Relaxed structures from a DFT study of one Ta atom on free-standing monolayer 1H-MoSe2 with O in place of one Se of the upper face

They can include metastable forms and reference structures, such as a clean host or a free molecule. Learned potentials proposed many of the starting structures, and made any amorphous part.

A slab (Mo27OSe53Ta, net moment 3 μB), relaxed in r2SCAN+rVV10:
82
Lattice="14.8664 8.5831 0 -14.8664 8.5831 0 0 0 17" pbc="T T F"
Se -1.655 2.942 6.533
Se 1.653 2.942 6.533
Se -11.498 8.514 6.51
Se 11.495 8.514 6.51
Se -6.604 5.726 6.569
Se -3.313 5.735 6.575
Se 3.311 5.735 6.575
Se 6.602 5.726 6.569
Se -0.001 5.755 6.574
Se -8.238 8.579 6.568
Se -4.949 8.595 6.573
Se -1.651 8.602 6.582
Se 1.649 8.602 6.582
Se 4.947 8.595 6.573
Se 8.236 8.579 6.568
Se -9.911 11.442 6.575
Se -6.605 11.449 6.576
Se 6.603 11.449 6.576
Se 9.909 11.442 6.575
Se -3.294 11.468 6.594
Se -0.001 11.471 6.604
Se 3.292 11.468 6.594
Se -4.955 14.299 6.591
Se 4.953 14.299 6.591
Se -0.001 0.032 6.713
Se -1.582 14.366 6.703
Se 1.58 14.366 6.703
Mo -13.038 9.625 8.144
Mo 13.036 9.625 8.144
Mo -6.608 3.82 8.229
Mo -3.311 3.829 8.23
Mo 3.309 3.829 8.23
Mo 6.606 3.82 8.229
Mo -0.001 3.869 8.239
Mo -8.247 6.676 8.232
Mo -4.961 6.689 8.231
Mo -1.653 6.69 8.236
Mo 1.651 6.69 8.236
Mo 4.959 6.688 8.231
Mo 8.245 6.676 8.232
Mo -9.897 9.514 8.22
Mo -6.603 9.539 8.232
Mo -3.306 9.545 8.239
Mo -0.001 9.549 8.247
Mo 3.304 9.545 8.239
Mo 6.601 9.539 8.232
Mo 9.895 9.514 8.22
Mo -4.965 12.398 8.246
Mo 4.963 12.398 8.246
Mo -11.536 6.681 8.267
Mo 11.534 6.681 8.267
Mo -1.657 12.392 8.278
Mo 1.655 12.392 8.278
Mo -0.001 15.334 8.466
Se -9.879 5.718 9.908
Se -6.601 5.724 9.891
Se -3.317 5.739 9.886
Se 3.315 5.739 9.886
Se 6.599 5.724 9.891
Se 9.877 5.718 9.908
Se -0.001 5.762 9.9
Se -11.552 8.585 9.905
Se -8.251 8.582 9.89
Se -4.959 8.59 9.893
Se -1.658 8.592 9.898
Se 1.656 8.591 9.898
Se 4.956 8.59 9.893
Se 8.249 8.582 9.89
Se 11.55 8.585 9.905
Se -9.899 11.435 9.875
Se -6.62 11.444 9.893
Se -3.326 11.435 9.913
Se -0.001 11.437 9.93
Se 3.324 11.435 9.913
Se 6.617 11.444 9.893
Se 9.897 11.435 9.875
Se -1.728 14.263 9.947
Se 1.726 14.263 9.947
Ta -0.001 0.862 10.009
Se -1.649 2.916 9.952
Se 1.647 2.916 9.952
O -0.001 16.307 10.49

A slab (Mo27OSe53Ta, net moment 3 μB), relaxed in r2SCAN+rVV10:
82
Lattice="14.8664 8.5831 0 -14.8664 8.5831 0 0 0 17" pbc="T T F"
Se -14.45 8.38 6.249
Se 11.199 8.535 6.489
Se 1.86 14.139 6.599
Se 9.751 5.672 6.724
Se -11.415 8.58 6.693
Se 0.005 11.441 6.746
Se -1.661 14.393 6.675
Se -9.797 5.681 6.765
Se -6.569 5.735 6.848
Se -8.238 8.601 6.829
Se -4.961 8.616 6.831
Se -1.671 8.607 6.847
Se 8.175 8.591 6.849
Se 3.374 11.375 6.792
Se -6.675 11.455 6.84
Se -3.34 11.48 6.774
Se -4.91 2.936 6.902
Se 4.877 2.895 6.878
Se 3.25 5.686 6.919
Se 6.528 5.714 6.873
Se -0.047 5.768 6.895
Se 4.946 8.542 6.872
Se 1.653 8.578 6.854
Se 6.654 11.423 6.853
Se 1.508 2.903 6.965
Se -3.279 5.704 6.951
Se -1.63 2.629 7.309
Mo 13.312 8.486 7.688
Mo 0.282 15.184 8.172
Mo 11.376 6.682 8.309
Mo -13.142 9.324 8.324
Mo -11.491 6.635 8.355
Mo 1.701 12.378 8.391
Mo -1.643 12.465 8.365
Mo -6.6 3.842 8.532
Mo 6.557 3.814 8.529
Mo -8.237 6.683 8.477
Mo -4.967 6.742 8.52
Mo 8.223 6.661 8.49
Mo -9.92 9.53 8.478
Mo 3.314 9.534 8.504
Mo 6.586 9.525 8.531
Mo -6.616 9.563 8.495
Mo -3.317 9.608 8.474
Mo -0.007 9.592 8.469
Mo 9.853 9.589 8.46
Mo -4.989 12.432 8.456
Mo 4.983 12.388 8.463
Mo 3.227 3.777 8.567
Mo 1.622 6.715 8.556
Mo 4.913 6.661 8.558
Mo -1.65 6.764 8.575
Mo -3.34 3.863 8.694
Mo -0.08 4.066 8.719
O 0.162 16.923 9.281
Ta -0.804 1.509 9.489
Se 11.769 8.68 9.9
Se -1.567 14.472 9.862
Se 1.701 14.304 10.019
Se -9.908 5.722 10.097
Se 9.922 5.752 10.128
Se -11.584 8.494 10.083
Se -8.27 8.591 10.143
Se -0.011 11.546 10.06
Se 3.305 11.467 10.115
Se -3.268 11.559 10.082
Se 1.489 2.626 10.199
Se 3.254 5.698 10.216
Se 6.592 5.718 10.189
Se -6.618 5.765 10.172
Se -3.369 5.882 10.228
Se 4.935 8.585 10.198
Se 8.275 8.575 10.157
Se -4.957 8.668 10.158
Se -1.667 8.72 10.165
Se 1.636 8.669 10.165
Se -9.959 11.407 10.184
Se 9.843 11.423 10.226
Se -6.61 11.469 10.15
Se 6.591 11.457 10.166
Se 0.004 5.949 10.32
Se -1.78 3.389 10.751

A slab (Mo27OSe53Ta, net moment 3 μB), relaxed in r2SCAN+rVV10:
82
Lattice="14.8664 8.5831 0 -14.8664 8.5831 0 0 0 17" pbc="T T F"
Se -14.719 8.5 6.622
Se -1.652 3.145 6.844
Se 9.664 5.607 6.848
Se -11.362 8.499 6.775
Se 11.358 8.465 6.844
Se 1.874 14.186 6.759
Se -4.919 2.876 6.932
Se -9.766 5.664 6.901
Se -0.003 6.005 6.868
Se -8.203 8.573 6.945
Se 3.365 11.422 6.944
Se -0.005 11.511 6.938
Se -1.657 14.398 6.923
Se 1.546 2.837 6.983
Se 4.891 2.859 6.95
Se -6.537 5.727 6.956
Se 3.229 5.729 6.976
Se 6.481 5.694 6.964
Se -3.29 5.837 6.972
Se 8.189 8.544 6.959
Se -4.944 8.638 6.963
Se 4.931 8.567 6.967
Se -1.669 8.718 6.967
Se 1.657 8.683 6.967
Se -6.683 11.419 6.966
Se 6.658 11.411 6.954
Se -3.337 11.512 6.955
Mo 13.213 7.965 8.408
Mo 0.404 15.18 8.432
Ta -0.453 1.729 8.514
Mo -11.434 6.622 8.522
Mo -12.974 9.264 8.452
Mo -6.56 3.808 8.608
Mo 3.232 3.791 8.606
Mo 6.526 3.79 8.624
Mo -3.332 3.909 8.603
Mo -0.05 4.266 8.597
Mo 11.151 6.532 8.56
Mo 8.146 6.605 8.616
Mo -8.199 6.663 8.598
Mo -4.933 6.746 8.626
Mo 4.876 6.669 8.635
Mo -1.632 6.832 8.629
Mo 1.62 6.794 8.632
Mo -9.898 9.498 8.58
Mo -6.611 9.537 8.627
Mo 6.583 9.511 8.622
Mo -3.323 9.633 8.629
Mo 0.002 9.645 8.623
Mo 3.32 9.566 8.628
Mo 9.852 9.557 8.578
Mo -5.043 12.397 8.617
Mo 1.707 12.43 8.572
Mo 5.017 12.385 8.596
Mo -1.658 12.469 8.583
O 0.163 17.038 9.463
Se 1.503 2.711 10.136
Se -1.602 14.523 10.096
Se -9.833 5.699 10.243
Se 11.524 8.535 10.176
Se 4.869 2.821 10.26
Se -4.913 2.854 10.262
Se -1.64 3.044 10.306
Se -6.562 5.722 10.269
Se 3.221 5.699 10.277
Se 6.498 5.691 10.292
Se -3.29 5.807 10.271
Se -11.5 8.486 10.264
Se -8.253 8.567 10.264
Se -4.949 8.637 10.297
Se 4.937 8.579 10.296
Se 8.236 8.557 10.256
Se -1.662 8.723 10.293
Se 1.652 8.691 10.294
Se -6.678 11.427 10.285
Se 6.648 11.432 10.265
Se -3.308 11.549 10.267
Se 3.34 11.476 10.26
Se 0.003 11.569 10.251
Se 1.792 14.319 10.262
Se 9.721 5.648 10.355
Se -0.008 5.964 10.378

A slab (Mo27OSe53Ta, net moment 3 μB), relaxed in r2SCAN+rVV10:
82
Lattice="14.8664 8.5831 0 -14.8664 8.5831 0 0 0 17" pbc="T T F"
Se 0.382 16.943 6.258
Se -1.786 3.178 6.528
Se -11.247 8.471 6.574
Se 1.592 2.867 6.687
Se -0.037 5.939 6.739
Se 1.739 14.192 6.719
Se 4.977 2.873 6.779
Se 3.26 5.76 6.815
Se -8.129 8.563 6.823
Se 5.08 14.221 6.791
Se -6.541 5.695 6.892
Se 6.581 5.741 6.902
Se -3.338 5.821 6.882
Se -4.908 8.632 6.914
Se 4.936 8.586 6.884
Se -1.679 8.694 6.913
Se 1.617 8.663 6.884
Se 3.312 11.429 6.864
Se 6.637 11.404 6.894
Se -6.595 11.462 6.899
Se -0.066 11.521 6.915
Se 9.851 5.753 6.962
Se 8.293 8.573 7.006
Se 9.891 11.363 6.962
Se -3.297 11.536 6.966
Se -1.763 14.43 6.987
Se 11.761 8.67 7.406
Ta -0.508 1.487 7.86
Mo -12.914 9.302 8.159
Mo -0.114 4.068 8.344
Mo 0.214 15.327 8.335
Mo 3.256 3.786 8.386
Mo -11.462 6.642 8.367
Mo -9.847 9.503 8.409
Mo 6.559 3.8 8.514
Mo -3.36 3.884 8.496
Mo -8.215 6.663 8.494
Mo 1.603 6.714 8.495
Mo 4.886 6.666 8.525
Mo -1.65 6.754 8.53
Mo -6.584 9.544 8.545
Mo 3.285 9.552 8.54
Mo 1.662 12.428 8.507
Mo 4.976 12.381 8.513
Mo 8.182 6.64 8.636
Mo -4.941 6.719 8.571
Mo 6.557 9.522 8.577
Mo -3.303 9.609 8.603
Mo -0.018 9.612 8.57
Mo -5.004 12.416 8.609
Mo 8.255 12.387 8.577
Mo -1.648 12.52 8.605
Mo 11.318 6.621 8.786
Mo 9.836 9.534 8.764
O -14.54 8.542 9.291
Mo 13.16 8.538 9.494
Se 1.504 2.684 9.818
Se -1.657 2.649 9.981
Se -11.507 8.533 10.048
Se 4.853 2.817 10.088
Se 3.214 5.635 10.118
Se -9.894 5.729 10.122
Se -8.266 8.577 10.145
Se 1.729 14.4 10.087
Se -6.612 5.743 10.205
Se -3.275 5.745 10.201
Se -0.022 5.748 10.187
Se 6.473 5.67 10.216
Se -4.955 8.619 10.24
Se -1.647 8.633 10.233
Se 1.634 8.598 10.191
Se 4.881 8.556 10.209
Se -6.69 11.422 10.214
Se 6.577 11.448 10.218
Se 0.02 11.54 10.222
Se 3.299 11.474 10.18
Se -1.524 14.613 10.238
Se -4.953 2.946 10.27
Se 8.084 8.56 10.303
Se -3.293 11.527 10.261
Se 9.709 5.607 10.375
Se 11.067 8.409 10.742

A slab (Mo27OSe53Ta, net moment 3 μB), relaxed in r2SCAN+rVV10:
82
Lattice="14.8664 8.5831 0 -14.8664 8.5831 0 0 0 17" pbc="T T F"
Se 1.858 14.118 6.686
Se -1.713 14.294 6.731
Se -4.957 2.868 6.801
Se -1.664 2.907 6.802
Se 1.62 2.895 6.81
Se -9.897 5.717 6.831
Se -6.642 5.742 6.818
Se -0.022 5.749 6.782
Se 3.313 5.691 6.815
Se 6.632 5.68 6.818
Se -3.345 5.761 6.771
Se 5.014 8.522 6.769
Se -5.013 8.61 6.808
Se -1.694 8.599 6.763
Se 1.661 8.552 6.752
Se 8.303 8.562 6.807
Se 11.61 8.626 6.83
Se 3.388 11.34 6.753
Se -6.633 11.442 6.84
Se -0.012 11.414 6.766
Se 6.641 11.419 6.784
Se -3.33 11.451 6.794
Se -4.928 14.319 6.836
Se -8.353 8.6 6.872
Se -9.957 11.396 6.88
Se -11.752 8.576 7.044
Se 0.022 17.057 7.011
Mo 0.17 14.806 8.317
Mo -3.326 3.881 8.448
Mo -1.688 6.71 8.428
Mo 1.644 6.685 8.437
Mo -0.007 9.505 8.407
Mo 3.349 9.454 8.413
Mo 6.637 9.51 8.446
Mo 1.729 12.258 8.403
Mo -1.675 12.404 8.44
Mo -1.683 1.087 8.51
Mo 3.266 3.825 8.516
Mo 6.589 3.803 8.506
Mo -0.01 3.885 8.48
Mo -8.284 6.671 8.506
Mo -4.979 6.702 8.456
Mo 4.984 6.652 8.456
Mo 8.275 6.665 8.479
Mo 11.592 6.722 8.486
Mo -6.647 9.54 8.498
Mo 9.93 9.548 8.475
Mo -3.329 9.551 8.45
Mo 4.998 12.347 8.451
Mo -4.952 12.399 8.48
Mo 8.259 12.396 8.457
Mo -9.983 9.532 8.56
Mo 3.313 15.087 8.557
Mo 1.494 1.245 8.673
O -0.219 0.65 9.87
Se -4.954 2.887 10.113
Se -1.711 3 10.142
Se -6.601 5.719 10.126
Se 6.618 5.72 10.142
Se -3.326 5.776 10.107
Se -0.035 5.806 10.104
Se 3.305 5.769 10.119
Se 4.99 8.548 10.103
Se -4.968 8.597 10.124
Se -1.663 8.601 10.088
Se 1.654 8.578 10.078
Se 8.279 8.58 10.125
Se 11.591 8.622 10.15
Se 3.373 11.307 10.079
Se -0.011 11.383 10.057
Se 6.637 11.405 10.114
Se -3.293 11.451 10.124
Se -4.926 14.315 10.132
Se -1.569 14.367 10.142
Se 4.926 2.876 10.181
Se -8.289 8.577 10.176
Se -6.606 11.449 10.15
Se 1.799 13.956 10.221
Se 5.01 14.213 10.178
Ta 0.831 16.302 10.199
Se 1.598 3.09 10.287
Se -11.665 8.522 10.314

A slab (Mo27OSe53Ta, net moment 3 μB), relaxed in r2SCAN+rVV10:
82
Lattice="14.8664 8.5831 0 -14.8664 8.5831 0 0 0 17" pbc="T T F"
Se -14.613 8.449 6.576
Se -3.266 5.987 6.83
Se 1.727 2.83 6.896
Se -1.582 2.865 6.922
Se -9.822 5.684 6.944
Se 8.064 8.442 6.853
Se -11.422 8.545 6.875
Se 11.553 8.569 6.941
Se -9.87 11.41 6.936
Se 0.056 11.456 6.941
Se 1.764 14.227 6.879
Se -1.582 14.288 6.898
Se -6.548 5.727 6.982
Se 0.026 5.748 6.952
Se 3.307 5.697 6.955
Se 6.572 5.658 6.957
Se 4.905 8.545 6.969
Se -8.19 8.574 6.953
Se 1.665 8.584 6.958
Se -4.932 8.661 6.973
Se -1.599 8.672 6.958
Se 3.349 11.413 6.954
Se 6.625 11.406 6.985
Se 9.869 11.395 6.983
Se -6.583 11.452 6.954
Se -3.265 11.476 6.957
Se -4.948 14.293 6.95
Ta -1.126 0.679 8.463
Mo -13.125 9.422 8.475
Mo 0.148 15.265 8.477
Mo -3.284 1.962 8.606
Mo -6.619 3.828 8.641
Mo 0.104 3.808 8.569
Mo 3.338 3.761 8.589
Mo -3.244 4.381 8.619
Mo 4.938 6.633 8.625
Mo 8.205 6.617 8.618
Mo -11.495 6.653 8.557
Mo -8.201 6.678 8.621
Mo 1.666 6.676 8.615
Mo -4.914 6.768 8.635
Mo -1.612 6.782 8.62
Mo 9.495 9.283 8.625
Mo -9.858 9.507 8.596
Mo 3.294 9.523 8.63
Mo 6.553 9.465 8.635
Mo -6.585 9.573 8.628
Mo -3.26 9.594 8.628
Mo 0.047 9.581 8.621
Mo -8.253 12.357 8.617
Mo -4.935 12.408 8.614
Mo -1.582 12.428 8.594
Mo 1.711 12.392 8.6
Mo 4.982 12.369 8.621
Mo -3.239 15.206 8.57
O -14.596 8.442 9.597
Se 1.689 2.731 10.197
Se -1.503 2.764 10.235
Se 0.031 5.699 10.25
Se -11.546 8.544 10.224
Se 11.623 8.551 10.219
Se -4.909 14.312 10.249
Se 1.704 14.338 10.224
Se -1.517 14.378 10.204
Se -9.877 5.717 10.255
Se -6.563 5.737 10.286
Se 3.293 5.662 10.268
Se 6.576 5.652 10.285
Se 4.899 8.538 10.295
Se -8.228 8.581 10.281
Se 1.658 8.575 10.289
Se -4.932 8.669 10.292
Se -1.593 8.671 10.291
Se -9.9 11.397 10.267
Se 3.326 11.441 10.285
Se 6.61 11.414 10.284
Se 9.886 11.371 10.282
Se -6.582 11.464 10.288
Se -3.247 11.506 10.27
Se 0.052 11.488 10.271
Se -3.251 5.974 10.423
Se 8.078 8.43 10.403
